Relaxed structures from a DFT study of these cases:
- a Zn vacancy near the interface of amorphous HfO2 on amorphous InGaZn4O7
- a Zn vacancy with added H near the interface of amorphous HfO2 on amorphous InGaZn4O7

They can include metastable forms and reference structures, such as a clean host or a free molecule. Learned potentials proposed many of the starting structures, and made any amorphous part.

A periodic cell (Ga11Hf40In11O157Zn43, charge -2), relaxed in r2SCAN:
262
Lattice="11 0 0 0 11 0 0 0 26.5684" pbc="T T T"
O 4.372 8.59 0.137
O 10.944 7.086 0.55
O 2.937 6.45 0.662
In 1.452 2.482 0.839
O 6.758 8.937 0.909
O 9.707 9.464 0.883
Zn 7.334 7.073 1.103
Zn 0.148 10.751 1.052
O 6.162 5.514 1.318
Zn 5.89 1.755 1.41
O 1.27 4.447 1.469
Zn 2.852 8.335 1.461
O 1.845 9.928 1.517
O 5.152 10.943 1.519
In 7.977 10.474 1.584
O 10.846 1.542 2.026
Zn 4.416 5.993 1.972
Zn 3.314 0.03 2.158
Zn 10.169 7.902 2.183
O 7.786 1.401 2.324
O 2.614 1.833 2.474
Zn 5.532 9.103 2.507
O 5.387 3.198 2.571
O 8.885 4.079 2.676
Zn 6.91 4.324 2.694
Ga 9.288 2.315 2.791
O 8.426 7.221 2.751
O 4.23 7.768 2.885
Zn 1.462 5.141 3.218
O 3.447 5.383 3.607
O 0.121 6.491 3.641
O 7.041 9.922 3.582
Zn 0.976 1.814 3.717
In 3.733 3.181 3.747
O 10.265 9.144 3.917
O 3.99 10.558 4.01
In 9.03 5.692 4.096
Zn 5.792 0.212 4.381
O 1.714 3.498 4.447
O 9.96 1.837 4.525
Zn 8.232 8.721 4.51
O 7.074 4.851 4.615
Ga 3.603 6.999 4.632
O 2.193 8.332 4.57
Ga 0.407 7.926 4.778
Zn 10.175 10.896 4.783
O 5.04 2.024 5.021
O 1.266 0.272 5.091
Ga 2.741 10.01 5.17
Zn 6.382 3.322 5.476
O 8.269 7.165 5.623
O 5.054 7.362 5.707
O 10.048 4.935 5.816
Zn 1.047 4.676 5.933
Zn 9.567 3.053 6.106
Zn 6.506 6.105 6.09
O 8.922 10.306 6.133
O 2.405 6.076 6.246
O 6.033 10.826 6.384
Ga 1.182 1.339 6.646
O 0.131 7.899 6.588
O 7.78 2.382 6.706
Zn 4.71 1.301 6.78
O 5.282 4.429 6.839
Zn 5.377 8.961 6.752
Ga 7.731 0.462 6.926
O 0.463 2.985 6.935
O 3.298 9.462 6.881
O 2.872 1.108 7.333
In 9.425 6.558 7.294
Zn 3.689 5.274 7.524
Zn 10.285 9.503 7.523
Zn 2.02 7.694 7.55
O 0.073 0.309 7.697
O 7.533 5.536 7.907
In 6.525 3.669 8.418
O 6.353 8.373 8.355
O 5.235 1.983 8.534
Ga 2.7 10.485 8.453
O 7.771 0.271 8.745
O 10.514 5.396 8.661
O 9.359 8.243 8.696
Zn 0.607 3.814 8.772
O 3.496 6.948 8.832
O 1.463 9.137 8.85
O 2.562 4.176 8.904
Zn 3.327 2.404 9.239
Ga 0.244 0.852 9.471
Zn 4.663 8.401 9.48
Zn 5.849 0.481 9.597
In 6.672 6.48 9.576
O 4.234 10.291 9.569
O 2.071 0.825 9.766
In 7.875 9.306 9.802
O 10.658 2.513 9.891
O 5.283 4.893 9.933
O 10.178 10.691 10.346
Zn 8.312 1.431 10.395
O 7.353 3.153 10.393
Ga 10.164 5.933 10.354
In 3.182 5.636 10.478
In 0.373 8.928 10.682
O 8.345 6.115 10.849
O 0.6 6.911 10.905
O 6.066 8.015 10.873
O 4.044 2.139 11.07
O 7.038 10.964 11.093
Zn 5.538 3.426 11.326
In 3.38 0.035 11.519
O 9.031 8.789 11.54
Zn 8.401 4.29 11.654
O 10.383 4.603 11.697
Zn 10.818 2.712 11.864
O 1.607 10.048 11.96
O 2.24 4.567 12.051
O 3.891 6.668 12.18
Zn 9.363 10.622 12.179
O 9.126 1.628 12.251
Zn 2.747 2.694 12.485
Zn 8.224 7.379 12.536
O 4.753 9.79 12.52
Ga 5.101 7.966 12.578
Zn 0.715 5.778 12.71
Zn 6.407 10.773 12.923
O 5.2 3.998 13.148
O 0.993 1.907 13.187
O 3.747 1.009 13.483
Zn 3.545 5.226 13.522
O 6.508 7.069 13.465
O 8.183 4.13 13.582
O 1.382 7.378 13.584
Zn 1.012 10.925 13.592
O 6.567 1.603 13.754
Ga 8.281 2.288 13.812
O 10.196 10.067 13.845
O 9.503 6.728 13.865
Zn 6.47 5.112 14.038
Zn 10.721 8.188 14.207
O 7.19 9.618 14.297
O 3.027 3.312 14.44
Zn 4.071 10.381 14.641
Hf 4.866 2.313 14.656
O 10.966 4.361 14.718
O 4.497 8.395 14.697
O 2.085 10.089 15.013
O 9.27 1.522 15.144
Hf 1.189 2.889 15.106
Hf 2.483 7.881 15.175
Hf 9.32 5.334 15.322
O 3.115 5.965 15.328
Hf 8.77 10.367 15.377
Hf 6.529 7.905 15.505
O 7.283 5.956 15.651
O 4.816 0.791 16.041
O 5.236 3.895 15.953
O 0.619 7.894 16.057
O 8.476 8.395 16.14
O 8.262 3.816 16.243
O 0.775 1.37 16.282
O 7.602 0.458 16.628
O 10.323 10.039 16.577
O 2.003 3.593 16.888
Hf 3.546 4.9 17.001
O 5.292 6.551 16.979
O 5.877 9.123 17.007
Hf 1.346 10.412 16.987
O 2.871 8.817 17.114
Hf 8.832 2.106 17.183
O 9.809 6.058 17.153
Hf 6.661 4.705 17.372
Hf 10.147 8.065 17.417
Hf 5.864 0.096 17.68
O 10.287 3.528 18.082
Hf 4.415 7.979 18.124
O 2.132 0.684 18.291
O 7.285 2.813 18.293
O 10.122 1.011 18.366
Hf 0.996 2.31 18.386
O 2.997 6.265 18.394
O 4.906 4.254 18.458
O 0.41 9.363 18.61
O 7.674 5.835 18.762
O 8.803 8.643 18.936
O 4.681 9.905 18.938
O 7.416 0.207 19.098
O 5.104 1.503 19.222
Hf 9.581 5.13 19.178
O 0.28 6.818 19.34
O 2.255 3.747 19.387
Hf 9.306 10.609 19.589
O 5.592 7.443 19.8
Hf 4.167 3.226 20.042
Hf 1.827 5.638 20.116
Hf 7.177 1.976 20.314
Hf 7.636 7.662 20.256
O 8.63 3.623 20.368
Hf 1.036 8.738 20.385
O 0.596 1.962 20.469
O 2.377 10.267 20.622
Hf 4.326 10.958 20.555
O 2.686 7.555 20.721
O 10.91 4.67 20.754
O 8.936 1.106 20.884
O 8.948 6.387 20.947
O 10.836 10.304 21.044
O 5.872 3.407 21.106
O 3.325 1.656 21.182
O 3.605 5.038 21.207
O 8.309 9.492 21.309
O 6.119 0.51 21.459
Hf 10.019 2.721 21.52
Hf 4.669 7.319 21.643
Hf 1.555 0.727 21.797
O 4.699 9.403 21.866
O 6.689 7.933 22.143
O 10.927 7.935 22.065
O 1.385 5.88 22.333
Hf 10.187 5.865 22.472
O 7.807 2.496 22.691
O 5.733 5.85 22.667
Hf 6.578 9.994 22.685
O 10.823 1.131 22.934
O 1.729 3.217 22.938
Hf 9.873 9.829 22.852
Hf 6.514 4.026 22.978
O 1.551 9.688 23.019
Hf 2.95 4.645 23.137
O 10.287 3.894 23.192
O 3.573 7.26 23.372
Hf 1.542 7.672 23.435
O 8.263 5.443 23.452
O 4.606 3.44 23.636
O 8.26 10.838 23.572
O 2.34 0.956 23.774
O 8.83 8.213 23.774
Hf 7.085 7.042 24.082
O 5.698 0.567 24.254
Hf 0.515 2.444 24.466
O 10.963 6.694 24.483
O 6.045 8.86 24.5
Hf 7.738 1.472 24.642
Hf 4.034 1.839 24.847
O 10.726 9.67 24.77
Zn 9.114 4.103 24.889
O 2.463 5.633 24.863
O 7.157 3.543 24.992
Hf 1.8 10.399 24.989
O 9.525 2.062 25.106
O 5.582 6.088 25.268
O 2.123 8.38 25.27
Hf 3.894 7.135 25.473
O 2.366 2.882 25.574
Hf 9.838 8.059 25.639
O 10.961 4.084 25.73
O 3.63 10.985 25.765
O 8.171 6.971 25.906
O 0.796 0.852 26.056
Hf 5.539 10.155 26.056
O 7.259 0.37 26.33
Zn 5.88 4.365 26.271
O 5.061 2.575 26.384
Hf 1.078 5.614 26.394

A periodic cell (Ga11Hf40In11O157Zn43, charge +2), relaxed in r2SCAN:
262
Lattice="11 0 0 0 11 0 0 0 26.5684" pbc="T T T"
O 4.393 8.599 0.165
O 10.974 7.071 0.537
O 2.974 6.443 0.688
In 1.478 2.447 0.894
O 6.763 8.901 0.946
O 9.74 9.428 0.906
Zn 7.34 7.043 1.085
Zn 0.184 10.718 1.064
O 6.19 5.48 1.322
Zn 5.906 1.744 1.464
O 1.3 4.418 1.51
Zn 2.885 8.303 1.521
O 1.885 9.902 1.521
O 5.191 10.927 1.524
In 8.001 10.441 1.588
O 10.866 1.494 2.046
Zn 4.431 5.922 2.002
Zn 10.199 7.837 2.189
Zn 3.351 10.994 2.185
O 7.782 1.369 2.286
O 2.633 1.774 2.516
Zn 5.523 9.077 2.528
O 5.369 3.194 2.589
O 8.89 4.016 2.664
Zn 6.921 4.284 2.701
O 8.44 7.137 2.742
Ga 9.291 2.251 2.788
O 4.266 7.701 2.922
Zn 1.478 5.072 3.284
O 3.466 5.307 3.624
O 7.07 9.868 3.608
O 0.099 6.413 3.673
Zn 0.968 1.706 3.755
In 3.733 3.108 3.806
O 10.211 9.048 4.006
O 4.008 10.452 4.027
In 9.06 5.579 4.1
Zn 8.171 8.48 4.322
Zn 5.805 0.058 4.503
O 9.893 1.721 4.525
O 1.698 3.395 4.487
O 7.092 4.766 4.626
O 2.175 8.252 4.555
Ga 3.6 6.929 4.658
Ga 0.4 7.837 4.827
Zn 10.075 10.795 4.841
O 5.078 1.894 5.014
O 1.239 0.193 5.121
Ga 2.713 9.929 5.16
Zn 6.391 3.22 5.459
O 8.259 7.071 5.612
O 5.025 7.331 5.791
O 10.009 4.797 5.859
Zn 0.998 4.511 5.975
Zn 9.515 2.901 6.11
O 2.344 5.946 6.146
Zn 6.453 6.023 6.088
O 9.053 10.402 6.449
O 6.041 10.701 6.54
Ga 1.169 1.21 6.701
O 0.173 7.784 6.655
Zn 4.704 1.25 6.795
O 7.737 2.311 6.797
O 5.26 4.338 6.751
O 3.198 9.412 6.899
O 0.337 2.792 7.001
Zn 5.257 8.864 6.973
Ga 7.695 0.43 7.099
In 9.357 6.378 7.273
O 2.875 1.132 7.379
Zn 3.621 5.097 7.387
Zn 2.046 7.528 7.525
Zn 10.311 9.322 7.552
O 0.501 10.881 7.86
O 7.394 5.594 7.96
In 6.505 3.656 8.396
O 5.209 1.988 8.516
Ga 2.603 10.454 8.456
O 3.529 6.688 8.62
O 10.525 5.455 8.744
Zn 0.404 3.73 8.842
O 9.413 7.992 8.77
O 6.182 8.342 8.775
O 2.394 4.067 8.883
O 7.717 0.198 8.973
Zn 3.251 2.328 9.158
O 1.963 8.796 9.197
Zn 5.748 0.423 9.549
O 4.2 10.307 9.504
Ga 0.21 0.627 9.587
Zn 4.161 8.365 9.638
In 7.989 9.193 9.626
In 6.342 6.417 9.685
O 10.444 2.253 9.791
O 2.025 0.718 9.853
O 5.232 4.642 9.927
O 7.467 3.369 10.314
In 3.312 5.437 10.339
Ga 9.951 6.271 10.272
O 10.327 10.247 10.41
Zn 8.118 1.572 10.48
O 8.115 6.413 10.9
In 0.967 8.909 10.993
O 3.784 2.288 11.082
O 4.662 7.09 11.069
O 6.318 1.033 11.288
Zn 5.619 3.025 11.367
O 10.3 4.651 11.425
O 10.981 7.203 11.454
In 3.523 0.176 11.559
Zn 8.338 4.509 11.614
Zn 10.599 2.735 11.702
O 7.902 9.366 11.669
O 2.356 4.931 12.139
O 4.91 9.693 12.144
Zn 9.394 10.598 12.09
O 9.05 1.559 12.245
O 1.719 10.343 12.23
Zn 2.519 2.895 12.335
O 2.587 7.779 12.476
Zn 7.993 7.641 12.599
Zn 0.493 5.611 12.698
Ga 4.686 8.003 12.762
Zn 6.45 10.736 12.771
O 0.868 2.14 13.001
O 5.192 3.967 13.137
O 6.236 7.093 13.436
O 8.215 4.187 13.53
O 1.707 7.49 13.534
O 3.938 0.869 13.55
Zn 3.566 5.005 13.743
O 10.159 10.032 13.749
Ga 8.308 2.342 13.822
O 9.319 6.879 13.821
Zn 0.962 0.082 13.851
Zn 6.464 5.135 13.95
O 6.648 1.619 13.989
Zn 10.693 8.198 14.111
O 2.95 3.196 14.35
O 7.106 9.638 14.308
O 10.993 4.602 14.477
Hf 4.889 2.271 14.68
O 4.374 8.429 14.669
Zn 3.998 10.418 14.839
Hf 1.094 2.949 14.985
O 2.089 9.872 15.112
O 9.36 1.616 15.155
Hf 9.28 5.423 15.274
Hf 8.72 10.383 15.322
O 3.097 5.895 15.384
Hf 6.465 7.932 15.5
O 0.968 1.099 15.631
O 7.244 5.987 15.578
Hf 2.486 7.841 15.566
O 0.506 7.647 15.834
O 5.115 3.917 15.986
O 8.408 8.445 16.144
O 4.758 0.839 16.154
O 8.267 3.875 16.197
O 10.361 9.956 16.415
O 7.61 0.482 16.581
O 1.82 3.549 16.805
O 5.314 6.646 16.979
O 5.766 9.178 16.957
Hf 1.29 10.53 16.966
Hf 3.438 4.78 17.102
O 9.755 6.092 17.145
Hf 8.796 2.15 17.157
Hf 6.623 4.76 17.331
O 2.767 8.847 17.319
Hf 10.097 8.099 17.373
Hf 5.879 0.132 17.693
O 2.045 0.917 18.121
O 10.233 3.561 18.066
O 10.22 1.022 18.199
Hf 4.458 7.996 18.215
O 7.261 2.879 18.26
O 2.985 6.322 18.32
Hf 0.928 2.464 18.539
O 4.906 4.308 18.48
O 0.298 9.471 18.588
O 7.641 5.859 18.752
O 8.783 8.678 18.881
O 7.497 0.282 19.035
O 4.757 9.936 18.987
O 5.135 1.539 19.242
Hf 9.528 5.166 19.184
O 2.326 3.874 19.266
O 0.339 6.927 19.319
Hf 9.376 10.638 19.541
O 5.621 7.458 19.82
Hf 4.203 3.277 20.077
Hf 1.839 5.726 20.121
Hf 7.206 2.008 20.27
Hf 7.664 7.717 20.264
Hf 1.063 8.797 20.326
O 8.631 3.67 20.361
O 0.616 2.047 20.515
O 2.394 10.35 20.536
Hf 4.362 0.01 20.581
O 10.935 4.725 20.716
O 2.744 7.619 20.669
O 8.993 1.159 20.805
O 8.973 6.433 20.939
O 10.88 10.365 21.031
O 5.911 3.428 21.113
O 3.331 1.714 21.18
O 3.626 5.074 21.193
O 8.361 9.53 21.267
O 6.181 0.544 21.444
Hf 9.989 2.77 21.569
Hf 4.701 7.377 21.669
Hf 1.577 0.747 21.817
O 4.706 9.457 21.901
O 10.976 8 22.027
O 6.715 7.992 22.143
O 1.416 5.939 22.31
Hf 10.23 5.93 22.475
O 7.91 2.55 22.686
O 5.792 5.886 22.658
Hf 6.605 10.04 22.696
Hf 9.906 9.85 22.831
O 10.851 1.183 22.944
O 1.78 3.293 23.007
Hf 6.555 4.055 22.962
O 1.62 9.752 22.992
Hf 3.008 4.73 23.15
O 10.341 3.962 23.197
O 3.582 7.211 23.365
Hf 1.567 7.731 23.422
O 8.297 5.454 23.473
O 8.303 10.873 23.552
O 4.648 3.49 23.65
O 8.864 8.228 23.749
O 2.377 1.008 23.778
Hf 7.112 7.079 24.088
O 5.743 0.603 24.234
O 10.996 6.735 24.439
Hf 0.578 2.476 24.494
O 6.066 8.882 24.501
Hf 7.757 1.458 24.668
O 10.783 9.665 24.739
Hf 4.066 1.878 24.848
Zn 9.145 4.107 24.86
O 2.49 5.632 24.904
O 7.19 3.543 24.983
Hf 1.846 10.43 24.988
O 9.548 2.119 25.108
O 2.189 8.417 25.244
O 5.615 6.111 25.274
Hf 3.906 7.137 25.501
O 2.424 2.871 25.648
Hf 9.883 8.068 25.629
O 10.997 4.095 25.73
O 3.676 0.018 25.756
O 8.195 7.007 25.901
O 0.814 0.855 26.057
Hf 5.556 10.156 26.063
O 7.322 0.298 26.298
Zn 5.924 4.386 26.259
O 5.18 2.57 26.387
Hf 1.124 5.584 26.447

A periodic cell (Ga11Hf40In11O157Zn43, charge +1, net moment 1 μB), relaxed in r2SCAN:
262
Lattice="11 0 0 0 11 0 0 0 26.5684" pbc="T T T"
O 4.391 8.595 0.177
O 10.96 7.082 0.545
O 2.966 6.449 0.694
In 1.494 2.456 0.891
O 6.775 8.922 0.931
O 9.741 9.448 0.889
Zn 7.322 7.049 1.069
Zn 0.198 10.725 1.06
O 6.172 5.489 1.313
Zn 5.869 1.751 1.485
O 1.315 4.424 1.523
Zn 2.876 8.308 1.524
O 5.167 10.928 1.54
O 1.863 9.892 1.588
In 7.999 10.46 1.575
O 10.864 1.508 2.029
Zn 4.42 5.911 2.007
Zn 10.192 7.858 2.19
Zn 3.337 10.989 2.22
O 7.771 1.378 2.283
O 2.618 1.775 2.528
Zn 5.529 9.077 2.505
O 5.338 3.206 2.607
O 8.875 4.02 2.629
Zn 6.899 4.28 2.684
O 8.434 7.143 2.721
Ga 9.285 2.259 2.764
O 4.272 7.704 2.923
Zn 1.468 5.071 3.303
O 3.449 5.32 3.643
O 7.06 9.877 3.606
O 0.085 6.407 3.669
Zn 0.952 1.705 3.753
In 3.719 3.107 3.824
O 10.203 9.044 3.995
In 9.036 5.575 4.066
O 3.979 10.447 4.062
Zn 8.151 8.479 4.297
Zn 5.782 0.032 4.517
O 9.877 1.718 4.502
O 1.685 3.391 4.5
O 7.081 4.754 4.623
Ga 3.603 6.951 4.636
O 2.16 8.241 4.566
Ga 0.383 7.825 4.824
Zn 10.044 10.793 4.819
O 5.061 1.868 5.021
O 1.207 0.178 5.119
Ga 2.682 9.92 5.181
Zn 6.369 3.206 5.432
O 8.232 7.07 5.577
O 9.976 4.769 5.819
O 4.992 7.32 5.815
Zn 0.96 4.495 5.988
Zn 9.474 2.881 6.091
Zn 6.42 6.004 6.067
O 2.29 5.931 6.181
O 9.018 10.405 6.425
O 0.138 7.772 6.646
O 6 10.67 6.56
Ga 1.134 1.178 6.704
O 5.213 4.293 6.738
Zn 4.669 1.241 6.797
O 7.702 2.289 6.791
O 3.153 9.382 6.923
O 0.292 2.757 6.99
Zn 5.204 8.842 7.02
Ga 7.654 0.41 7.1
In 9.31 6.358 7.213
O 2.84 1.094 7.38
Zn 3.595 5.085 7.369
Zn 2.035 7.513 7.524
Zn 10.251 9.299 7.517
O 7.338 5.582 7.937
O 0.464 10.839 7.856
In 6.457 3.632 8.382
O 5.168 1.96 8.525
Ga 2.564 10.428 8.481
O 3.546 6.667 8.634
O 10.446 5.388 8.663
O 9.338 7.964 8.722
Zn 0.349 3.684 8.828
O 6.112 8.336 8.841
O 2.338 4.026 8.874
O 7.68 0.163 8.971
Zn 3.206 2.291 9.165
O 1.936 8.754 9.218
O 4.157 10.284 9.542
Zn 5.716 0.398 9.558
Ga 0.164 0.606 9.57
In 6.253 6.398 9.65
In 7.957 9.167 9.643
O 10.37 2.215 9.766
Zn 4.074 8.345 9.751
O 1.972 0.701 9.853
O 5.181 4.635 9.932
Ga 9.826 6.2 10.164
O 7.409 3.322 10.287
In 3.24 5.394 10.319
O 10.263 10.246 10.41
Zn 8.079 1.532 10.496
O 8.027 6.366 10.863
In 0.839 8.882 10.96
O 3.757 2.246 11.086
O 4.439 7.065 11.214
O 6.289 0.987 11.305
O 10.203 4.59 11.339
O 10.839 7.158 11.302
Zn 5.596 2.971 11.373
In 3.527 0.128 11.586
Zn 8.252 4.461 11.592
Zn 10.546 2.692 11.679
O 7.923 9.317 11.683
O 2.225 4.907 12.086
Zn 9.378 10.575 12.137
O 4.915 9.642 12.198
O 1.777 10.184 12.21
O 9.012 1.526 12.269
Zn 2.454 2.869 12.284
Zn 0.309 5.576 12.628
Zn 8.105 7.586 12.578
Zn 6.471 10.7 12.794
O 0.834 2.076 12.941
Ga 4.773 7.975 12.859
O 1.465 7.609 12.982
O 5.182 3.963 13.107
O 6.342 7.094 13.428
O 8.22 4.18 13.512
O 3.936 0.808 13.579
Zn 3.519 4.97 13.604
O 2.64 7.577 13.583
O 9.454 6.844 13.794
O 10.219 10 13.761
Ga 8.33 2.346 13.866
Zn 6.464 5.119 13.929
Zn 1.084 10.928 13.853
O 6.654 1.669 14.023
Zn 10.787 8.188 14.246
O 2.916 3.163 14.301
O 7.229 9.676 14.322
O 10.979 4.545 14.425
Hf 4.87 2.262 14.66
O 4.547 8.419 14.808
Hf 1.049 2.852 14.915
Zn 4.029 10.369 14.893
O 9.477 1.688 15.175
O 2.157 9.729 15.164
Hf 9.318 5.398 15.277
O 3.197 5.811 15.264
Hf 8.834 10.385 15.35
O 7.31 5.971 15.515
Hf 6.587 7.947 15.509
O 1.099 0.999 15.562
Hf 2.633 7.726 15.831
O 0.649 7.575 15.898
O 5.115 3.909 15.985
O 8.538 8.436 16.132
O 4.781 0.863 16.165
O 8.277 3.874 16.197
O 10.482 9.914 16.429
O 7.684 0.522 16.555
O 1.753 3.519 16.744
Hf 3.4 4.731 16.987
O 5.593 6.752 17.008
O 5.927 9.261 16.977
Hf 1.411 10.53 16.993
O 9.778 6.088 17.138
Hf 8.805 2.185 17.2
Hf 6.633 4.826 17.314
Hf 10.194 8.079 17.413
O 2.943 9.082 17.406
Hf 5.953 0.213 17.683
O 3.059 6.599 17.692
O 2.09 0.988 18.132
O 10.218 3.585 18.118
O 10.277 1.041 18.184
Hf 4.627 8.106 18.171
O 7.262 2.941 18.28
O 4.856 4.443 18.449
Hf 0.937 2.505 18.532
O 0.388 9.46 18.616
O 7.668 5.877 18.758
O 8.842 8.708 18.875
O 7.573 0.384 19.015
O 4.915 10.006 19.022
O 5.165 1.613 19.237
O 2.301 4.032 19.189
Hf 9.527 5.208 19.2
O 0.345 6.874 19.285
Hf 9.421 10.681 19.544
O 5.639 7.487 19.833
Hf 4.218 3.356 20.046
Hf 7.23 2.066 20.306
Hf 1.71 5.686 20.3
Hf 7.687 7.781 20.275
O 8.636 3.714 20.397
Hf 1.13 8.836 20.358
O 0.634 2.117 20.52
O 2.434 10.384 20.539
Hf 4.39 0.084 20.567
O 2.75 7.555 20.605
O 9.033 1.197 20.811
O 10.9 4.752 20.796
O 8.976 6.489 20.946
O 10.916 10.398 21.039
O 3.326 1.787 21.129
O 5.903 3.497 21.099
O 3.565 5.041 21.228
O 8.387 9.563 21.246
O 6.191 0.586 21.443
Hf 9.997 2.812 21.604
Hf 4.696 7.42 21.675
Hf 1.594 0.803 21.813
O 4.696 9.5 21.889
O 10.999 8.003 22.02
O 6.713 8.043 22.152
O 1.395 5.932 22.378
O 5.752 5.921 22.646
Hf 10.14 5.979 22.567
O 7.871 2.558 22.659
Hf 6.562 10.092 22.731
Hf 9.897 9.857 22.815
O 10.865 1.206 22.937
O 1.755 3.284 22.995
Hf 6.563 4.091 22.98
O 1.658 9.733 22.974
O 10.297 3.998 23.247
Hf 3.001 4.693 23.191
O 8.244 5.489 23.437
O 3.565 7.264 23.367
Hf 1.549 7.735 23.464
O 8.299 10.87 23.555
O 4.655 3.491 23.663
O 8.896 8.191 23.713
O 2.401 1.006 23.756
Hf 7.088 7.101 24.077
O 5.737 0.588 24.217
Hf 0.56 2.478 24.511
O 10.975 6.729 24.478
O 6.051 8.894 24.512
Hf 7.77 1.485 24.672
O 10.791 9.655 24.708
Hf 4.082 1.878 24.87
Zn 9.15 4.109 24.945
O 2.475 5.655 24.912
O 7.211 3.567 24.981
Hf 1.859 10.439 24.963
O 9.561 2.069 25.109
O 5.601 6.111 25.256
O 2.171 8.428 25.277
Hf 3.905 7.149 25.505
O 2.416 2.885 25.628
Hf 9.869 8.087 25.642
O 3.672 0.011 25.758
O 10.992 4.087 25.774
O 8.188 7.023 25.881
O 0.838 0.849 26.054
Hf 5.554 10.16 26.09
O 7.309 0.319 26.292
Zn 5.92 4.373 26.259
O 5.157 2.555 26.391
Hf 1.119 5.596 26.466
